Relaxed structures from a DFT study of these cases:
- interstitial H in IrAl (Pm-3m)
- off-center H on Ir's site in IrAl (Pm-3m)
- off-center H on Al's site in IrAl (Pm-3m)

They can include metastable forms and reference structures, such as a clean host or a free molecule. Learned potentials proposed many of the starting structures, and made any amorphous part.

A periodic cell (Al108HIr108), relaxed in r2SCAN:
217
Lattice="8.9818 8.9818 8.9818 -8.9818 8.9818 -8.9818 -8.9818 -8.9818 8.9818" pbc="T T T"
Ir -8.982 6.005 -5.975
Ir -5.99 5.99 -5.983
Ir -6.005 8.982 -5.975
Al -10.477 4.494 -4.486
Al -7.487 4.494 -4.486
Al -4.494 4.494 -4.493
Al -4.494 7.487 -4.486
Al -4.494 10.477 -4.486
Al -7.476 7.476 -4.445
Ir -11.975 2.993 -2.994
Ir -8.982 2.992 -2.99
Ir -5.988 2.993 -2.994
Ir -8.982 5.979 -2.974
Ir -5.984 5.984 -2.983
Ir -2.993 5.988 -2.994
Ir -5.979 8.982 -2.974
Ir -2.992 8.982 -2.99
Ir -2.993 11.975 -2.994
Al -10.481 4.485 -1.49
Al -7.482 4.485 -1.49
Al -4.487 4.487 -1.495
Al -7.483 7.483 -1.475
Al -4.485 7.482 -1.49
Al -4.485 10.481 -1.49
Ir -8.982 0 0
Ir -11.98 2.989 0.001
Ir -8.982 2.987 0.002
Ir -5.984 2.989 0.001
Ir -2.992 2.992 -0.005
Ir -8.982 5.978 0.007
Ir -5.983 5.983 0.004
Ir -2.989 5.984 0.001
Ir -5.978 8.982 0.007
Ir -2.987 8.982 0.002
Ir 0 8.982 0
Ir -2.989 11.98 0.001
Al -13.485 -1.488 1.497
Al -10.483 -1.493 1.497
Al -7.481 -1.493 1.497
Al -4.478 -1.488 1.497
H 0 0 1.497
Al -13.485 1.488 1.497
Al -10.483 1.493 1.497
Al -7.481 1.493 1.497
Al -4.478 1.488 1.497
Al -1.503 1.503 1.497
Al -10.482 4.484 1.497
Al -7.481 4.484 1.497
Al -4.484 4.484 1.497
Al -1.488 4.478 1.497
Al 1.488 4.478 1.497
Al -7.482 7.482 1.497
Al -4.484 7.481 1.497
Al -1.493 7.481 1.497
Al 1.493 7.481 1.497
Al -4.484 10.482 1.497
Al -1.493 10.483 1.497
Al 1.493 10.483 1.497
Al -1.488 13.485 1.497
Al 1.488 13.485 1.497
Ir -11.98 -2.989 2.993
Ir -8.982 -2.987 2.992
Ir -5.984 -2.989 2.993
Ir -2.992 -2.992 2.999
Ir -11.983 0 2.997
Ir -8.982 0 2.993
Ir -5.981 0 2.997
Ir -2.977 0 3.006
Ir -11.98 2.989 2.993
Ir -8.982 2.987 2.992
Ir -5.984 2.989 2.993
Ir -2.992 2.992 2.999
Ir 0 2.977 3.006
Ir 2.992 2.992 2.999
Ir -8.982 5.978 2.986
Ir -5.983 5.983 2.99
Ir -2.989 5.984 2.993
Ir 0 5.981 2.997
Ir 2.989 5.984 2.993
Ir -5.978 8.982 2.986
Ir -2.987 8.982 2.992
Ir 0 8.982 2.993
Ir 2.987 8.982 2.992
Ir -2.989 11.98 2.993
Ir 0 11.983 2.997
Ir 2.989 11.98 2.993
Ir 0 0 3.185
Al -10.481 -4.485 4.484
Al -7.482 -4.485 4.484
Al -4.487 -4.487 4.489
Al -10.48 -1.495 4.491
Al -7.483 -1.495 4.491
Al -4.487 -1.495 4.496
Al -1.505 -1.505 4.537
Al -10.48 1.495 4.491
Al -7.483 1.495 4.491
Al -4.487 1.495 4.496
Al -1.505 1.505 4.537
Al 1.505 1.505 4.537
Al -10.481 4.485 4.484
Al -7.482 4.485 4.484
Al -4.487 4.487 4.489
Al -1.495 4.487 4.496
Al 1.495 4.487 4.496
Al 4.487 4.487 4.489
Al -7.483 7.483 4.468
Al -4.485 7.482 4.484
Al -1.495 7.483 4.491
Al 1.495 7.483 4.491
Al 4.485 7.482 4.484
Al -4.485 10.481 4.484
Al -1.495 10.48 4.491
Al 1.495 10.48 4.491
Al 4.485 10.481 4.484
Ir -8.982 -2.992 5.984
Ir -5.988 -2.993 5.988
Ir -2.997 -2.997 5.999
Ir -8.982 0 5.988
Ir -5.99 0 5.992
Ir -3.003 0 6.008
Ir -8.982 2.992 5.984
Ir -5.988 2.993 5.988
Ir -2.997 2.997 5.999
Ir 0 3.003 6.008
Ir 2.997 2.997 5.999
Ir -8.982 5.979 5.967
Ir -5.984 5.984 5.977
Ir -2.993 5.988 5.988
Ir 0 5.99 5.992
Ir 2.993 5.988 5.988
Ir -5.979 8.982 5.967
Ir -2.992 8.982 5.984
Ir 0 8.982 5.988
Ir 2.992 8.982 5.984
Ir 0 0 6.083
Al -7.476 7.476 7.439
Al -10.477 -4.494 7.48
Al -7.487 -4.494 7.48
Al -4.494 -4.494 7.487
Al -10.477 -1.499 7.485
Al -7.487 -1.499 7.485
Al -4.497 -1.5 7.492
Al -1.499 -1.499 7.507
Al -10.477 1.499 7.485
Al -7.487 1.499 7.485
Al -4.497 1.5 7.492
Al -1.499 1.499 7.507
Al 1.499 1.499 7.507
Al -10.477 4.494 7.48
Al -7.487 4.494 7.48
Al -4.494 4.494 7.487
Al -1.5 4.497 7.492
Al 1.5 4.497 7.492
Al 4.494 4.494 7.487
Al -4.494 7.487 7.48
Al -1.499 7.487 7.485
Al 1.499 7.487 7.485
Al 4.494 7.487 7.48
Al -4.494 10.477 7.48
Al -1.499 10.477 7.485
Al 1.499 10.477 7.485
Al 4.494 10.477 7.48
Ir -8.982 -6.005 8.969
Ir -5.99 -5.99 8.977
Ir -8.982 -3.001 8.979
Ir -5.993 -2.998 8.983
Ir -2.999 -2.999 8.986
Ir -5.994 0 8.984
Ir -3.003 0 8.989
Ir 0 0 9.011
Ir -8.982 3.001 8.979
Ir -5.993 2.998 8.983
Ir -2.999 2.999 8.986
Ir 0 3.003 8.989
Ir 2.999 2.999 8.986
Ir -8.982 6.005 8.969
Ir -5.99 5.99 8.977
Ir -2.998 5.993 8.983
Ir 0 5.994 8.984
Ir 2.998 5.993 8.983
Ir 5.99 5.99 8.977
Ir -6.005 8.982 8.969
Ir -3.001 8.982 8.979
Ir 3.001 8.982 8.979
Ir 6.005 8.982 8.969
Al -7.478 -7.478 10.479
Al -4.497 -4.497 10.479
Al -4.498 -1.5 10.479
Al -1.5 -1.5 10.479
Al -4.498 1.5 10.479
Al -1.5 1.5 10.479
Al 1.5 1.5 10.479
Al -4.497 4.497 10.479
Al -1.5 4.498 10.479
Al 1.5 4.498 10.479
Al 4.497 4.497 10.479
Al -7.478 7.478 10.479
Al 7.478 7.478 10.479
Ir 0 0 11.946
Ir -2.999 -2.999 11.971
Ir -3.003 0 11.968
Ir -2.999 2.999 11.971
Ir 0 3.003 11.968
Ir 2.999 2.999 11.971
Al -1.499 -1.499 13.45
Al -1.499 1.499 13.45
Al 1.499 1.499 13.45
Ir -3.003 0 14.949
Ir 0 0 14.874
Ir 0 3.003 14.949
Ir -2.997 -2.997 14.959
Ir -2.997 2.997 14.959
Ir 2.997 2.997 14.959
Al -1.505 -1.505 16.42
Al -1.505 1.505 16.42
Al 1.505 1.505 16.42
Ir 0 0 17.772

A periodic cell (Al108HIr107), relaxed in r2SCAN:
216
Lattice="8.9818 8.9818 8.9818 -8.9818 8.9818 -8.9818 -8.9818 -8.9818 8.9818" pbc="T T T"
Al -7.565 7.575 -7.565
Al -7.488 10.415 -7.488
Ir -8.982 5.999 -5.993
Ir -5.999 6.002 -5.999
Ir -5.979 8.977 -5.979
Ir -5.988 11.97 -5.988
Al -10.476 4.502 -4.502
Al -7.488 4.502 -4.502
Al -7.489 7.49 -4.493
Al -4.494 7.483 -4.494
Al -7.486 10.475 -4.485
Al -4.491 10.478 -4.491
Al -4.483 13.478 -4.483
Ir -11.973 2.996 -2.997
Ir -8.982 2.997 -2.997
Ir -5.99 2.996 -2.997
Ir -8.982 5.988 -2.992
Ir -5.989 5.989 -2.994
Ir -2.996 5.986 -2.996
Ir -5.985 8.982 -2.989
Ir -2.993 8.98 -2.993
Ir -2.991 11.978 -2.991
Al -10.476 1.498 -1.499
Al -7.488 1.498 -1.499
Al -13.475 4.485 -1.497
Al -10.479 4.492 -1.499
Al -7.485 4.492 -1.499
Al -4.488 4.485 -1.497
Al -1.505 4.486 -1.505
Al -7.485 7.486 -1.495
Al -4.491 7.483 -1.498
Al -1.496 7.478 -1.496
Al -4.488 10.481 -1.497
Al -1.495 10.475 -1.495
Al -1.492 13.482 -1.492
Ir -14.944 0.008 0
Ir -11.95 0.001 0
Ir -8.982 0.001 0
Ir -6.013 0.001 0
Ir -3.02 0.008 0
H 0 1.356 0
Ir -11.973 2.996 0
Ir -8.982 2.997 0
Ir -5.99 2.996 0
Ir -2.989 2.989 0
Ir 0 2.993 0
Ir -8.982 5.986 0
Ir -5.987 5.987 0
Ir -2.995 5.985 0
Ir 0 5.967 0
Ir -5.984 8.982 0
Ir -2.994 8.978 0
Ir 0 8.963 0
Ir 0 11.949 0
Ir -2.992 11.976 0
Ir 0 14.95 0
Al -1.416 -1.407 1.416
Al -13.475 -1.492 1.493
Al -10.476 -1.496 1.497
Al -7.487 -1.496 1.497
Al -4.489 -1.492 1.493
Al -1.494 1.434 1.494
Al -13.467 1.493 1.496
Al -10.476 1.498 1.499
Al -7.488 1.498 1.499
Al -4.496 1.493 1.496
Al -13.475 4.485 1.497
Al -10.479 4.492 1.499
Al -7.485 4.492 1.499
Al -4.488 4.485 1.497
Al -1.505 4.486 1.505
Al 1.505 4.486 1.505
Al -7.485 7.486 1.495
Al -4.491 7.483 1.498
Al -1.496 7.478 1.496
Al 1.496 7.478 1.496
Al -4.488 10.481 1.497
Al -1.495 10.475 1.495
Al 1.495 10.475 1.495
Al -1.492 13.482 1.492
Al 1.492 13.482 1.492
Ir -11.976 -2.993 2.993
Ir -8.982 -2.995 2.995
Ir -5.987 -2.993 2.993
Ir -2.983 -2.98 2.983
Ir -11.971 0 2.997
Ir -8.982 0.001 2.998
Ir -5.993 0 2.997
Ir -3.003 -0.005 3.003
Ir 0 0.008 3.02
Ir -11.973 2.996 2.997
Ir -8.982 2.997 2.997
Ir -5.99 2.996 2.997
Ir -2.994 2.988 2.994
Ir 0 2.989 2.989
Ir -8.982 5.988 2.992
Ir -5.989 5.989 2.994
Ir -2.996 5.986 2.996
Ir 0 5.985 2.995
Ir 2.996 5.986 2.996
Ir -5.985 8.982 2.989
Ir -2.993 8.98 2.993
Ir 0 8.978 2.994
Ir 2.993 8.98 2.993
Ir -2.991 11.978 2.991
Ir 0 11.976 2.992
Ir 2.991 11.978 2.991
Al -10.479 -1.499 4.491
Al -7.484 -1.499 4.491
Al -4.488 -1.499 4.488
Al -1.493 -1.492 4.489
Al -10.478 1.499 4.494
Al -7.485 1.499 4.494
Al -4.491 1.496 4.491
Al -1.496 1.493 4.496
Al -10.476 4.502 4.502
Al -7.488 4.502 4.502
Al -4.498 4.496 4.498
Al -1.497 4.485 4.488
Al 1.497 4.485 4.488
Al -7.489 7.49 4.493
Al -4.494 7.483 4.494
Al -1.498 7.483 4.491
Al 1.498 7.483 4.491
Al 4.494 7.483 4.494
Al -7.486 10.475 4.485
Al -4.491 10.478 4.491
Al -1.497 10.481 4.488
Al 1.497 10.481 4.488
Al 4.491 10.478 4.491
Al -4.483 13.478 4.483
Al 4.483 13.478 4.483
Ir -8.982 -5.992 5.993
Ir -8.982 -2.997 5.987
Ir -5.985 -2.996 5.985
Ir -2.993 -2.993 5.987
Ir -8.982 -0.003 5.988
Ir -5.989 -0.001 5.989
Ir -2.997 0 5.993
Ir 0 0.001 6.013
Ir -8.982 2.994 5.989
Ir -5.991 2.996 5.991
Ir -2.997 2.996 5.99
Ir 0 2.996 5.99
Ir 2.997 2.996 5.99
Ir -8.982 5.999 5.993
Ir -5.999 6.002 5.999
Ir -2.994 5.989 5.989
Ir 0 5.987 5.987
Ir 2.994 5.989 5.989
Ir 5.999 6.002 5.999
Ir -5.979 8.977 5.979
Ir -2.989 8.982 5.985
Ir 0 8.982 5.984
Ir 2.989 8.982 5.985
Ir 5.979 8.977 5.979
Ir -5.988 11.97 5.988
Ir 5.988 11.97 5.988
Al -7.477 -4.496 7.477
Al -7.485 -1.504 7.485
Al -4.491 -1.499 7.484
Al -1.497 -1.496 7.487
Al -7.486 1.493 7.486
Al -4.494 1.499 7.485
Al -1.499 1.498 7.488
Al 1.499 1.498 7.488
Al -7.49 4.5 7.49
Al -4.502 4.502 7.488
Al -1.499 4.492 7.485
Al 1.499 4.492 7.485
Al 4.502 4.502 7.488
Al -4.493 7.49 7.489
Al -1.495 7.486 7.485
Al 1.495 7.486 7.485
Al 4.493 7.49 7.489
Al -7.488 10.415 7.488
Al 7.488 10.415 7.488
Al -4.485 10.475 7.486
Al 4.485 10.475 7.486
Al -7.565 7.575 7.565
Al 7.565 7.575 7.565
Ir -5.993 -5.992 8.982
Ir -5.987 -2.997 8.982
Ir -2.995 -2.995 8.982
Ir -5.988 -0.003 8.982
Ir -2.998 0.001 8.982
Ir 0 0.001 8.982
Ir -5.989 2.994 8.982
Ir -2.997 2.997 8.982
Ir 0 2.997 8.982
Ir 2.997 2.997 8.982
Ir -5.993 5.999 8.982
Ir -2.992 5.988 8.982
Ir 0 5.986 8.982
Ir 2.992 5.988 8.982
Ir 5.993 5.999 8.982
Al -4.491 -1.499 10.479
Al -1.497 -1.496 10.476
Al -4.494 1.499 10.478
Al -1.499 1.498 10.476
Al 1.499 1.498 10.476
Al -4.502 4.502 10.476
Al -1.499 4.492 10.479
Al 1.499 4.492 10.479
Al 4.502 4.502 10.476
Ir -2.993 -2.993 11.976
Ir -2.997 0 11.971
Ir 0 0.001 11.95
Ir -2.997 2.996 11.973
Ir 0 2.996 11.973
Ir 2.997 2.996 11.973
Al -1.493 -1.492 13.475
Al -1.496 1.493 13.467
Al -1.497 4.485 13.475
Al 1.497 4.485 13.475
Ir 0 0.008 14.944

A periodic cell (Al107HIr108), relaxed in r2SCAN:
216
Lattice="8.9818 8.9818 8.9818 -8.9818 8.9818 -8.9818 -8.9818 -8.9818 8.9818" pbc="T T T"
Al -7.484 7.552 -7.485
Ir -5.977 8.972 -5.975
Al -10.477 4.496 -4.493
Al -7.485 4.493 -4.493
Al -4.492 4.494 -4.492
Al -7.487 7.496 -4.503
Al -4.506 7.498 -4.505
Al -4.497 10.47 -4.498
Ir -11.977 2.994 -2.991
Ir -8.983 2.995 -2.994
Ir -5.988 2.994 -2.994
Ir -2.992 2.993 -2.992
Ir -8.982 5.99 -2.996
Ir -5.989 5.99 -2.996
Ir -2.995 5.987 -2.994
Ir -5.992 8.986 -2.985
Ir -2.995 8.981 -2.995
Ir -2.995 11.975 -2.997
Al -13.479 1.489 -1.49
Al -10.48 1.497 -1.496
Al -7.485 1.497 -1.498
Al -4.488 1.497 -1.495
Al -1.486 1.495 -1.485
Al -10.482 4.49 -1.497
Al -7.485 4.493 -1.499
Al -4.488 4.49 -1.496
Al -1.484 4.475 -1.483
Al -7.485 7.486 -1.498
Al -4.492 7.485 -1.5
Al -1.499 7.484 -1.498
Al -4.493 10.48 -1.501
Al -1.499 10.479 -1.499
Al -1.495 13.478 -1.495
Ir -11.962 -0.002 0.001
Ir -5.991 -0.001 -0.001
Ir -3.001 0.005 0.005
Ir -11.98 2.988 0.005
Ir -8.982 2.994 0
Ir -5.991 2.995 -0.001
Ir -3 2.99 0.004
Ir -8.984 5.987 0
Ir -5.988 5.988 0
Ir -2.993 5.987 0
Ir -0.002 6.002 0.001
Ir -5.987 8.982 0.003
Ir -2.995 8.983 -0.001
Ir -0.001 8.986 -0.001
Ir -2.995 11.977 -0.001
Ir -0.001 11.973 -0.001
Ir 0.005 14.963 0.005
Al -13.485 -1.487 1.497
Al -7.484 -1.498 1.497
Al -4.488 -1.495 1.497
Al -1.483 -1.483 1.497
Al -13.488 1.462 1.497
Al -10.477 1.495 1.497
Al -7.484 1.497 1.497
Al -4.488 1.497 1.497
Al -1.43 1.498 1.497
Al -10.482 4.488 1.497
Al -7.485 4.491 1.497
Al -4.489 4.489 1.497
Al -1.487 4.478 1.497
Al 1.462 4.476 1.497
Al -7.485 7.484 1.497
Al -4.49 7.483 1.497
Al -1.499 7.487 1.497
Al 1.495 7.486 1.497
Al -4.491 10.48 1.497
Al -1.498 10.48 1.497
Al 1.497 10.479 1.497
Al -1.495 13.475 1.497
Al 1.497 13.475 1.497
Ir -11.977 -2.993 2.994
Ir -8.981 -2.995 2.995
Ir -5.987 -2.995 2.995
Ir -2.991 -2.991 2.993
Ir -11.962 -0.002 2.993
Ir -8.978 -0.001 2.995
Ir -5.991 -0.001 2.995
Ir -3.001 0.005 2.989
Ir -0.005 -0.005 2.999
Ir -11.98 2.988 2.989
Ir -8.982 2.994 2.994
Ir -5.991 2.995 2.994
Ir -3 2.99 2.99
Ir -0.01 3.005 3.007
Ir 2.966 2.966 3
Ir -8.984 5.987 2.994
Ir -5.988 5.988 2.994
Ir -2.993 5.987 2.994
Ir -0.002 6.002 2.993
Ir 2.988 5.983 2.989
Ir -5.987 8.982 2.991
Ir -2.995 8.983 2.995
Ir -0.001 8.986 2.995
Ir 2.994 8.981 2.994
Ir -2.995 11.977 2.995
Ir -0.001 11.973 2.995
Ir 2.995 11.973 2.994
Ir 0.005 14.963 2.989
Ir 2.99 14.964 2.99
Al 1.479 1.479 4.444
Al -10.479 -4.492 4.494
Al -7.484 -4.493 4.495
Al -4.491 -4.491 4.495
Al -10.48 -1.499 4.492
Al -7.484 -1.499 4.493
Al -4.486 -1.495 4.489
Al -1.478 -1.478 4.471
Al -10.48 1.497 4.49
Al -7.485 1.497 4.491
Al -4.488 1.497 4.489
Al -1.486 1.495 4.479
Al -10.482 4.49 4.491
Al -7.485 4.493 4.493
Al -4.488 4.49 4.49
Al -1.484 4.475 4.476
Al 1.489 4.484 4.484
Al -7.485 7.486 4.492
Al -4.492 7.485 4.494
Al -1.499 7.484 4.492
Al 1.497 7.484 4.49
Al 4.49 7.482 4.491
Al -4.493 10.48 4.495
Al -1.499 10.479 4.493
Al 1.497 10.479 4.491
Al 4.493 10.478 4.493
Ir -5.988 -5.988 5.998
Ir -8.983 -2.995 5.989
Ir -5.988 -2.995 5.991
Ir -2.992 -2.992 5.986
Ir -8.982 0 5.988
Ir -5.987 -0.001 5.988
Ir -2.992 0 5.986
Ir 0.002 0.002 5.998
Ir -8.983 2.995 5.988
Ir -5.988 2.994 5.988
Ir -2.992 2.993 5.986
Ir 0.004 2.99 5.996
Ir 2.994 2.994 5.978
Ir -8.982 5.99 5.99
Ir -5.989 5.99 5.99
Ir -2.995 5.987 5.988
Ir -0.001 5.987 5.987
Ir 2.994 5.987 5.985
Ir 5.99 5.99 5.99
Ir -5.992 8.986 5.979
Ir -2.995 8.981 5.989
Ir 0 8.982 5.988
Ir 2.995 8.981 5.988
Ir 5.99 8.982 5.99
Al -7.502 -7.502 7.532
Al -7.493 -4.497 7.492
Al -4.495 -4.495 7.494
Al -7.485 -1.498 7.486
Al -4.491 -1.5 7.485
Al -1.497 -1.497 7.482
Al -7.485 1.497 7.484
Al -4.489 1.497 7.482
Al -1.496 1.497 7.484
Al 1.498 1.498 7.482
Al -7.485 4.493 7.487
Al -4.492 4.494 7.486
Al -1.497 4.49 7.482
Al 1.498 4.488 7.481
Al 4.491 4.491 7.481
Al -7.487 7.496 7.497
Al -4.506 7.498 7.499
Al -1.498 7.483 7.484
Al 1.498 7.483 7.483
Al 4.496 7.487 7.487
Al 7.504 7.504 7.505
Ir -8.992 -5.977 8.969
Ir -6.016 -6.016 8.976
Ir -5.993 -2.999 8.987
Ir -2.997 -2.997 8.982
Ir -5.988 0 8.981
Ir -2.995 -0.002 8.982
Ir -0.001 -0.001 8.985
Ir -5.987 2.991 8.981
Ir -2.994 2.994 8.982
Ir 0 2.994 8.985
Ir 2.995 2.995 8.98
Ir -5.992 5.982 8.986
Ir -2.995 5.989 8.982
Ir 0.001 5.987 8.981
Ir 2.995 5.987 8.981
Ir 5.991 5.991 8.982
Ir -5.977 8.972 8.969
Ir 0.004 8.98 8.981
Ir 8.977 8.977 8.977
H -6.645 -6.645 10.479
Al -4.5 -4.5 10.479
Al -4.494 -1.5 10.479
Al -1.498 -1.498 10.479
Al -4.491 1.496 10.479
Al -1.497 1.497 10.479
Al 1.497 1.497 10.479
Al -4.493 4.493 10.479
Al -1.499 4.492 10.479
Al 1.498 4.491 10.479
Al 4.494 4.494 10.479
Al -1.495 7.482 10.479
Ir -2.997 -2.997 11.975
Ir -2.995 -0.002 11.976
Ir -0.001 -0.001 11.973
Ir -2.994 2.994 11.976
Ir 0 2.994 11.973
Ir 2.995 2.995 11.977
Al -4.495 -4.495 13.463
Al -1.497 -1.497 13.475
Al -1.496 1.497 13.474
Al 1.498 1.498 13.476
Ir 0.002 0.002 14.959
Ir 0.004 2.99 14.961
